Relaxed structures from a DFT study of these cases:
- HfCl4 adsorbed on a full inhibitor layer of hexafluoroacetylacetone (enol) (bound by Hhfac → C5HO2F6* + ½ H2; 2.7 per nm²) on bare Cu(111)
- the reaction [C5HF6O2]* + HfCl4 → Cl* + [C5HF6O2]HfCl3* at a full inhibitor layer of hexafluoroacetylacetone (enol) (bound by Hhfac → C5HO2F6* + ½ H2; 2.7 per nm²) on bare Cu(111)
- the reaction HfCl4 → HfCl3* + Cl* at a full inhibitor layer of hexafluoroacetylacetone (enol) (bound by Hhfac → C5HO2F6* + ½ H2; 2.7 per nm²) on bare Cu(111)
- HfCl4 adsorbed on a full inhibitor layer of hexafluoroacetylacetone (enol) (bound by Hhfac → C5HO2F6* + ½ H2; 2.7 per nm²), less one molecule per cell, on bare Cu(111)
- the reaction HfCl4 → HfCl3* + Cl* at a full inhibitor layer of hexafluoroacetylacetone (enol) (bound by Hhfac → C5HO2F6* + ½ H2; 2.7 per nm²), less one molecule per cell, on bare Cu(111)

They can include metastable forms and reference structures, such as a clean host or a free molecule. Learned potentials proposed many of the starting structures, and made any amorphous part.

A slab (C15Cl4Cu108F18H3HfO6), relaxed in r2SCAN+rVV10 with the first 54 atoms held:
155
Lattice="13.0813 0 0 -6.5407 11.3288 0 0 0 25" pbc="T T F"
Cu 2.907 0 6
Cu 7.267 0 6
Cu 11.628 0 6
Cu 0.727 1.259 6
Cu 5.087 1.259 6
Cu 9.448 1.259 6
Cu -1.454 2.518 6
Cu 2.907 2.518 6
Cu 7.267 2.518 6
Cu 0.727 3.776 6
Cu 5.087 3.776 6
Cu 9.448 3.776 6
Cu -1.454 5.035 6
Cu 2.907 5.035 6
Cu 7.267 5.035 6
Cu -3.634 6.294 6
Cu 0.727 6.294 6
Cu 5.087 6.294 6
Cu -1.454 7.553 6
Cu 2.907 7.553 6
Cu 7.267 7.553 6
Cu -3.634 8.811 6
Cu 0.727 8.811 6
Cu 5.087 8.811 6
Cu -5.814 10.07 6
Cu -1.453 10.07 6
Cu 2.907 10.07 6
Cu 1.454 0 8.056
Cu 5.814 0 8.056
Cu 10.174 0 8.056
Cu -0.727 1.259 8.056
Cu 3.634 1.259 8.056
Cu 7.994 1.259 8.056
Cu 1.454 2.518 8.056
Cu 5.814 2.518 8.056
Cu 10.174 2.518 8.056
Cu -0.727 3.776 8.056
Cu 3.634 3.776 8.056
Cu 7.994 3.776 8.056
Cu -2.907 5.035 8.056
Cu 1.454 5.035 8.056
Cu 5.814 5.035 8.056
Cu -0.727 6.294 8.056
Cu 3.634 6.294 8.056
Cu 7.994 6.294 8.056
Cu -2.907 7.553 8.056
Cu 1.454 7.553 8.056
Cu 5.814 7.553 8.056
Cu -5.087 8.811 8.056
Cu -0.727 8.811 8.056
Cu 3.634 8.811 8.056
Cu -2.907 10.07 8.056
Cu 1.454 10.07 8.056
Cu 5.814 10.07 8.056
Cu 2.164 1.246 10.128
Cu 10.895 1.241 10.121
Cu 6.517 1.252 10.101
Cu -0.006 2.49 10.115
Cu 4.351 2.493 10.096
Cu 8.709 2.491 10.055
Cu -2.166 3.769 10.063
Cu 2.174 3.755 10.099
Cu 6.544 3.778 10.107
Cu -0.025 5.035 10.123
Cu 4.351 5.025 10.073
Cu 8.689 5.035 10.063
Cu -2.181 6.272 10.122
Cu 2.162 6.286 10.085
Cu 6.543 6.268 10.11
Cu -0.005 7.541 10.107
Cu 4.358 7.546 10.097
Cu 8.72 7.535 10.083
Cu -2.18 8.797 10.092
Cu 2.174 8.811 10.135
Cu 6.532 8.806 10.093
Cu -4.377 10.065 10.122
Cu -0.011 10.054 10.095
Cu 4.349 10.06 10.125
Cu -2.191 11.318 10.123
Cu 2.186 11.305 10.12
Cu 6.536 11.319 10.14
Cu 9.419 3.771 11.995
Cu 7.252 0.02 12.095
Cu 9.424 1.298 12.143
Cu 7.271 2.507 12.108
Cu 11.59 2.517 12.123
Cu 2.895 2.558 12.137
Cu 0.73 3.772 12.089
Cu 5.088 3.784 12.084
Cu 2.929 5.012 12.1
Cu 9.436 6.247 12.15
Cu 0.712 6.263 12.127
Cu 5.079 6.264 12.103
Cu -1.508 7.498 12.129
Cu 2.935 7.527 12.112
Cu 7.284 7.514 12.093
Cu 5.074 8.732 12.123
Cu -3.652 8.765 12.107
Cu 0.762 8.821 12.116
Cu -1.473 10.071 12.129
Cu 11.58 0.033 12.152
Cu 0.723 1.263 12.209
Cu 5.121 1.261 12.175
Cu -1.497 5.006 12.231
Cu 7.27 5.015 12.241
Cu 7.287 10.026 12.158
Cu 2.897 10.077 12.232
Cu -3.653 11.259 12.151
O 3.601 1.387 13.749
O -0.586 8.633 13.697
O 5.709 9.95 13.72
O 1.476 6.631 13.951
O 0.629 1.295 14.198
O 2.724 10.207 14.234
Cl -1.112 4.201 14.473
Hf 9.464 4.435 14.575
Cl 7.083 5 14.604
F 7.353 8.045 14.906
C -0.689 8.36 14.948
C 3.519 1.639 15.006
F 5.899 1.664 14.984
C 5.606 9.618 14.963
F -2.997 8.718 15.078
C 1.145 6.75 15.16
C 1.067 1.497 15.346
Cl 9.086 2.252 15.288
F -1.716 10.438 15.342
C 3.193 10.037 15.373
F -5.214 10.084 15.429
C -1.829 9.123 15.609
C 6.923 9.138 15.569
C 4.83 2.017 15.707
F 2.144 4.694 15.738
C 0.088 7.496 15.691
C 2.388 1.678 15.786
C 4.495 9.665 15.766
F 4.866 3.352 15.872
F 11.867 1.354 16.012
F 3.31 6.495 16.045
C 2.069 5.981 16.113
F 1.007 10.609 16.141
Cl -3.261 5.905 16.358
C 0.017 1.533 16.48
C 2.219 10.244 16.556
H 2.527 1.881 16.84
H -0.104 7.429 16.75
H 4.638 9.435 16.812
F 4.942 1.46 16.918
F 6.84 8.823 16.859
F -1.89 8.971 16.929
F 0.057 2.703 17.138
F 2.095 9.101 17.265
F 0.261 0.56 17.381
F 1.671 6.02 17.386
F 2.679 11.179 17.396

A slab (C15Cu108F18H3O6), relaxed in r2SCAN+rVV10 with the first 54 atoms held:
150
Lattice="13.0813 0 0 -6.5407 11.3288 0 0 0 25" pbc="T T F"
Cu 2.907 0 6
Cu 7.267 0 6
Cu 11.628 0 6
Cu 0.727 1.259 6
Cu 5.087 1.259 6
Cu 9.448 1.259 6
Cu -1.454 2.518 6
Cu 2.907 2.518 6
Cu 7.267 2.518 6
Cu 0.727 3.776 6
Cu 5.087 3.776 6
Cu 9.448 3.776 6
Cu -1.454 5.035 6
Cu 2.907 5.035 6
Cu 7.267 5.035 6
Cu -3.634 6.294 6
Cu 0.727 6.294 6
Cu 5.087 6.294 6
Cu -1.454 7.553 6
Cu 2.907 7.553 6
Cu 7.267 7.553 6
Cu -3.634 8.811 6
Cu 0.727 8.811 6
Cu 5.087 8.811 6
Cu -5.814 10.07 6
Cu -1.453 10.07 6
Cu 2.907 10.07 6
Cu 1.454 0 8.056
Cu 5.814 0 8.056
Cu 10.174 0 8.056
Cu -0.727 1.259 8.056
Cu 3.634 1.259 8.056
Cu 7.994 1.259 8.056
Cu 1.454 2.518 8.056
Cu 5.814 2.518 8.056
Cu 10.174 2.518 8.056
Cu -0.727 3.776 8.056
Cu 3.634 3.776 8.056
Cu 7.994 3.776 8.056
Cu -2.907 5.035 8.056
Cu 1.454 5.035 8.056
Cu 5.814 5.035 8.056
Cu -0.727 6.294 8.056
Cu 3.634 6.294 8.056
Cu 7.994 6.294 8.056
Cu -2.907 7.553 8.056
Cu 1.454 7.553 8.056
Cu 5.814 7.553 8.056
Cu -5.087 8.811 8.056
Cu -0.727 8.811 8.056
Cu 3.634 8.811 8.056
Cu -2.907 10.07 8.056
Cu 1.454 10.07 8.056
Cu 5.814 10.07 8.056
Cu 2.172 1.242 10.118
Cu 10.892 1.239 10.117
Cu 6.515 1.262 10.099
Cu 0.001 2.49 10.109
Cu 4.349 2.501 10.102
Cu 8.719 2.5 10.106
Cu 2.174 3.756 10.102
Cu 6.533 3.772 10.083
Cu 10.891 3.769 10.082
Cu -0.015 5.021 10.074
Cu 4.346 5.024 10.084
Cu 8.71 5.024 10.086
Cu -2.194 6.279 10.078
Cu 2.176 6.297 10.106
Cu 6.527 6.282 10.084
Cu 4.336 7.547 10.125
Cu 8.719 7.54 10.083
Cu 0 7.551 10.102
Cu -2.176 8.81 10.098
Cu 2.169 8.804 10.14
Cu 6.536 8.797 10.092
Cu -4.373 10.059 10.113
Cu -0.005 10.054 10.11
Cu 4.364 10.059 10.104
Cu -2.176 11.316 10.132
Cu 2.18 11.324 10.091
Cu 6.538 11.317 10.144
Cu 7.247 0.043 12.07
Cu 11.638 0.038 12.138
Cu 7.253 2.541 12.128
Cu -1.475 2.559 12.105
Cu 2.89 2.556 12.124
Cu 0.707 3.797 12.112
Cu 5.098 3.799 12.103
Cu 9.434 3.79 12.133
Cu -1.471 5.022 12.131
Cu 2.899 5.025 12.123
Cu 7.268 5.019 12.132
Cu 0.694 6.249 12.099
Cu 5.093 6.259 12.124
Cu 9.441 6.263 12.133
Cu -1.486 7.487 12.089
Cu 7.288 7.482 12.104
Cu 5.079 8.735 12.112
Cu -3.628 8.754 12.123
Cu 2.877 10.069 12.097
Cu -3.639 11.258 12.133
Cu 0.73 1.281 12.198
Cu 5.112 1.268 12.174
Cu 9.401 1.325 12.176
Cu 2.898 7.503 12.219
Cu 0.71 8.776 12.168
Cu -5.755 10.008 12.153
Cu -1.476 10.04 12.18
O 5.902 9.81 13.72
O 3.578 11.291 13.732
O 3.614 1.481 13.791
O -0.246 9.401 13.917
O 2.365 8.253 14.075
O 0.698 1.237 14.2
C 3.494 1.978 14.966
F 5.17 3.632 15.049
C -0.339 8.829 15.044
C 5.763 9.872 14.988
C 3.695 11.155 14.997
C 1.858 7.731 15.106
C 1.034 1.898 15.207
F 2.602 5.484 15.156
F -2.609 8.213 15.216
F 5.799 1.578 15.33
F 7.147 8 15.34
F 8.929 1.758 15.369
F -1.279 2.409 15.427
C 4.813 2.443 15.588
F -5.041 9.959 15.58
F -2.121 10.296 15.566
F 1.433 11.157 15.616
C 2.323 2.225 15.657
F 4.027 7.01 15.739
C 0.602 8.001 15.653
C -1.686 9.042 15.746
C 4.702 10.465 15.66
C 9.126 0.505 15.796
C 2.734 6.67 15.793
C 6.914 9.248 15.772
C -0.127 2.368 16.108
H 2.404 2.73 16.609
F 0.093 3.589 16.618
H 0.343 7.542 16.595
H 4.694 10.446 16.738
F 4.738 2.608 16.912
F 9.378 0.542 17.108
F -0.293 1.52 17.142
F 2.408 6.471 17.076
F -1.632 8.804 17.06
F 6.678 9.198 17.086

A slab (C15Cl4Cu108F18H3HfO6), relaxed in r2SCAN+rVV10 with the first 54 atoms held:
155
Lattice="13.0813 0 0 -6.5407 11.3288 0 0 0 25" pbc="T T F"
Cu 2.907 0 6
Cu 7.267 0 6
Cu 11.628 0 6
Cu 0.727 1.259 6
Cu 5.087 1.259 6
Cu 9.448 1.259 6
Cu -1.454 2.518 6
Cu 2.907 2.518 6
Cu 7.267 2.518 6
Cu 0.727 3.776 6
Cu 5.087 3.776 6
Cu 9.448 3.776 6
Cu -1.454 5.035 6
Cu 2.907 5.035 6
Cu 7.267 5.035 6
Cu -3.634 6.294 6
Cu 0.727 6.294 6
Cu 5.087 6.294 6
Cu -1.454 7.553 6
Cu 2.907 7.553 6
Cu 7.267 7.553 6
Cu -3.634 8.811 6
Cu 0.727 8.811 6
Cu 5.087 8.811 6
Cu -5.814 10.07 6
Cu -1.453 10.07 6
Cu 2.907 10.07 6
Cu 1.454 0 8.056
Cu 5.814 0 8.056
Cu 10.174 0 8.056
Cu -0.727 1.259 8.056
Cu 3.634 1.259 8.056
Cu 7.994 1.259 8.056
Cu 1.454 2.518 8.056
Cu 5.814 2.518 8.056
Cu 10.174 2.518 8.056
Cu -0.727 3.776 8.056
Cu 3.634 3.776 8.056
Cu 7.994 3.776 8.056
Cu -2.907 5.035 8.056
Cu 1.454 5.035 8.056
Cu 5.814 5.035 8.056
Cu -0.727 6.294 8.056
Cu 3.634 6.294 8.056
Cu 7.994 6.294 8.056
Cu -2.907 7.553 8.056
Cu 1.454 7.553 8.056
Cu 5.814 7.553 8.056
Cu -5.087 8.811 8.056
Cu -0.727 8.811 8.056
Cu 3.634 8.811 8.056
Cu -2.907 10.07 8.056
Cu 1.454 10.07 8.056
Cu 5.814 10.07 8.056
Cu -2.173 3.766 10.037
Cu 2.159 1.239 10.126
Cu 10.885 1.239 10.117
Cu 6.517 1.251 10.101
Cu -0.003 2.48 10.111
Cu 4.355 2.505 10.127
Cu 8.71 2.492 10.059
Cu 2.175 3.744 10.099
Cu 6.532 3.772 10.103
Cu -0.013 5.029 10.103
Cu 4.354 5.021 10.086
Cu 8.684 5.037 10.073
Cu -2.186 6.279 10.108
Cu 2.167 6.287 10.085
Cu 6.53 6.269 10.105
Cu -0.002 7.54 10.107
Cu 4.351 7.529 10.127
Cu 8.721 7.527 10.085
Cu -2.175 8.793 10.09
Cu 2.173 8.813 10.136
Cu 6.529 8.8 10.088
Cu -4.38 10.055 10.111
Cu -0.007 10.055 10.092
Cu 4.345 10.062 10.117
Cu -2.192 11.318 10.108
Cu 2.191 11.309 10.135
Cu 6.532 11.318 10.143
Cu 9.442 3.784 11.999
Cu 7.263 0.013 12.097
Cu 11.584 0.046 12.147
Cu 2.87 2.535 12.148
Cu 7.296 2.502 12.102
Cu 11.591 2.536 12.108
Cu 5.08 3.743 12.129
Cu 0.704 3.761 12.101
Cu 2.885 4.996 12.072
Cu 0.687 6.241 12.125
Cu 5.073 6.302 12.145
Cu -1.497 7.491 12.138
Cu 2.913 7.537 12.132
Cu 7.307 7.517 12.078
Cu -3.633 8.764 12.1
Cu 0.745 8.83 12.115
Cu 5.071 8.758 12.101
Cu -5.78 10.031 12.15
Cu -1.476 10.066 12.116
Cu -3.647 11.26 12.126
Cu 5.133 1.236 12.173
Cu 0.713 1.266 12.238
Cu 9.437 1.303 12.196
Cu -1.482 4.997 12.161
Cu 7.329 5.006 12.223
Cu 9.459 6.245 12.183
Cu 2.899 10.084 12.247
O -0.509 8.598 13.746
O 5.786 9.936 13.687
O 3.7 1.432 13.765
O 1.685 6.746 13.849
Cl 5.666 5.014 13.979
O 0.734 1.264 14.256
O 2.814 10.042 14.271
Hf 9.964 3.931 14.464
F 7.326 7.861 14.77
C 5.731 9.565 14.923
F 6.016 1.354 14.97
C 3.648 1.544 15.041
C -0.542 8.292 14.984
Cl 9.194 1.83 15.111
Cl -0.907 4.3 15.142
C 1.396 6.796 15.084
F -5.014 9.851 15.203
F -2.094 10.062 15.188
C 1.196 1.412 15.402
C 7.051 9.004 15.442
C 3.322 9.923 15.399
F 2.536 4.768 15.477
F -2.788 8.06 15.635
Cl 8.707 5.373 15.741
C 0.331 7.468 15.675
C -1.734 8.89 15.735
C 2.524 1.575 15.833
C 4.994 1.671 15.775
C 4.648 9.597 15.761
C 2.369 6.008 15.967
F 3.572 6.607 15.967
F 12.007 1.283 16.132
F 5.178 2.93 16.203
F 1.152 10.476 16.232
C 0.181 1.326 16.568
C 2.379 10.12 16.611
H 0.19 7.361 16.74
F 7.045 8.714 16.739
H 4.823 9.36 16.801
F 5.053 0.875 16.851
H 2.679 1.678 16.898
F -1.486 9.087 17.031
F 1.96 5.899 17.234
F 0.401 0.201 17.284
F 2.285 8.979 17.327
F 0.306 2.361 17.411
F 2.855 11.059 17.44

A slab (C15Cl4Cu108F18H3HfO6), relaxed in r2SCAN+rVV10 with the first 54 atoms held:
155
Lattice="13.0813 0 0 -6.5407 11.3288 0 0 0 25" pbc="T T F"
Cu 2.907 0 6
Cu 7.267 0 6
Cu 11.628 0 6
Cu 0.727 1.259 6
Cu 5.087 1.259 6
Cu 9.448 1.259 6
Cu -1.454 2.518 6
Cu 2.907 2.518 6
Cu 7.267 2.518 6
Cu 0.727 3.776 6
Cu 5.087 3.776 6
Cu 9.448 3.776 6
Cu -1.454 5.035 6
Cu 2.907 5.035 6
Cu 7.267 5.035 6
Cu -3.634 6.294 6
Cu 0.727 6.294 6
Cu 5.087 6.294 6
Cu -1.454 7.553 6
Cu 2.907 7.553 6
Cu 7.267 7.553 6
Cu -3.634 8.811 6
Cu 0.727 8.811 6
Cu 5.087 8.811 6
Cu -5.814 10.07 6
Cu -1.453 10.07 6
Cu 2.907 10.07 6
Cu 1.454 0 8.056
Cu 5.814 0 8.056
Cu 10.174 0 8.056
Cu -0.727 1.259 8.056
Cu 3.634 1.259 8.056
Cu 7.994 1.259 8.056
Cu 1.454 2.518 8.056
Cu 5.814 2.518 8.056
Cu 10.174 2.518 8.056
Cu -0.727 3.776 8.056
Cu 3.634 3.776 8.056
Cu 7.994 3.776 8.056
Cu -2.907 5.035 8.056
Cu 1.454 5.035 8.056
Cu 5.814 5.035 8.056
Cu -0.727 6.294 8.056
Cu 3.634 6.294 8.056
Cu 7.994 6.294 8.056
Cu -2.907 7.553 8.056
Cu 1.454 7.553 8.056
Cu 5.814 7.553 8.056
Cu -5.087 8.811 8.056
Cu -0.727 8.811 8.056
Cu 3.634 8.811 8.056
Cu -2.907 10.07 8.056
Cu 1.454 10.07 8.056
Cu 5.814 10.07 8.056
Cu 8.71 2.484 10.043
Cu -2.168 3.771 10.047
Cu 8.701 5.035 10.037
Cu 2.172 1.242 10.093
Cu 10.888 1.242 10.116
Cu 6.52 1.251 10.112
Cu -0.005 2.495 10.092
Cu 4.359 2.499 10.126
Cu 2.176 3.764 10.104
Cu 6.534 3.765 10.11
Cu -0.016 5.05 10.124
Cu 4.35 5.02 10.09
Cu -2.187 6.287 10.111
Cu 2.164 6.273 10.114
Cu 6.524 6.265 10.118
Cu 0 7.538 10.125
Cu 4.36 7.529 10.114
Cu 8.714 7.536 10.076
Cu -2.176 8.799 10.095
Cu 2.168 8.814 10.13
Cu 6.528 8.802 10.095
Cu -4.38 10.06 10.111
Cu -0.011 10.054 10.105
Cu 4.342 10.058 10.129
Cu -2.18 11.324 10.136
Cu 2.189 11.306 10.131
Cu 6.529 11.314 10.128
Cu 9.439 3.765 11.972
Cu 7.267 0.012 12.099
Cu 0.68 1.265 12.142
Cu 2.896 2.515 12.103
Cu 7.314 2.517 12.126
Cu 11.592 2.537 12.127
Cu 5.141 3.746 12.13
Cu 0.675 3.778 12.085
Cu 2.883 5.004 12.135
Cu 9.429 6.256 12.133
Cu -1.508 7.495 12.138
Cu 7.29 7.505 12.102
Cu 2.908 7.552 12.092
Cu 5.073 8.743 12.121
Cu -3.656 8.764 12.097
Cu 0.748 8.817 12.137
Cu -5.791 10.03 12.148
Cu -1.478 10.066 12.147
Cu -3.637 11.263 12.125
Cu 11.591 0.052 12.154
Cu 5.104 1.244 12.222
Cu 9.433 1.293 12.165
Cu -1.505 5.003 12.185
Cu 7.327 5.007 12.178
Cu 0.7 6.264 12.209
Cu 5.116 6.285 12.168
Cu 2.899 10.082 12.254
O 2.11 1.476 13.733
O -0.645 8.668 13.737
O 5.736 9.99 13.695
Cl 4.363 4.932 13.963
O 1.38 6.549 14.108
O 5.03 1.527 14.212
O 2.77 10.093 14.281
Hf 9.43 4.07 14.446
C 2.147 1.82 14.974
F 0.26 3.212 14.953
C -0.698 8.481 15.005
C 5.698 9.769 14.965
F 7.35 8.121 15.137
F -5.056 10.181 15.091
Cl -1.888 5.367 15.216
F -2.136 10.353 15.152
F -0.082 1.111 15.331
C 4.591 1.804 15.338
Cl 9.901 1.96 15.29
C 1.141 6.871 15.296
Cl 7.511 4.985 15.358
C 3.276 10.064 15.416
F -2.992 8.391 15.476
C 7.053 9.37 15.544
C 0.773 2.123 15.562
C -1.895 9.145 15.683
C 3.255 1.974 15.764
C 0.146 7.725 15.784
C 4.614 9.83 15.801
F 6.874 1.92 15.994
F 2.185 4.907 16.127
F 3.307 6.761 16.227
F 1.087 10.602 16.193
C 2.078 6.225 16.335
C 5.632 1.956 16.466
C 2.309 10.276 16.608
H 3.1 2.259 16.794
F 0.788 2.354 16.874
H 0.01 7.776 16.852
F 7.093 9.39 16.877
H 4.801 9.706 16.858
F -1.742 9.294 16.999
F 5.462 3.11 17.131
F 2.219 9.15 17.346
F 5.493 0.955 17.356
F 2.747 11.237 17.432
F 1.665 6.4 17.596
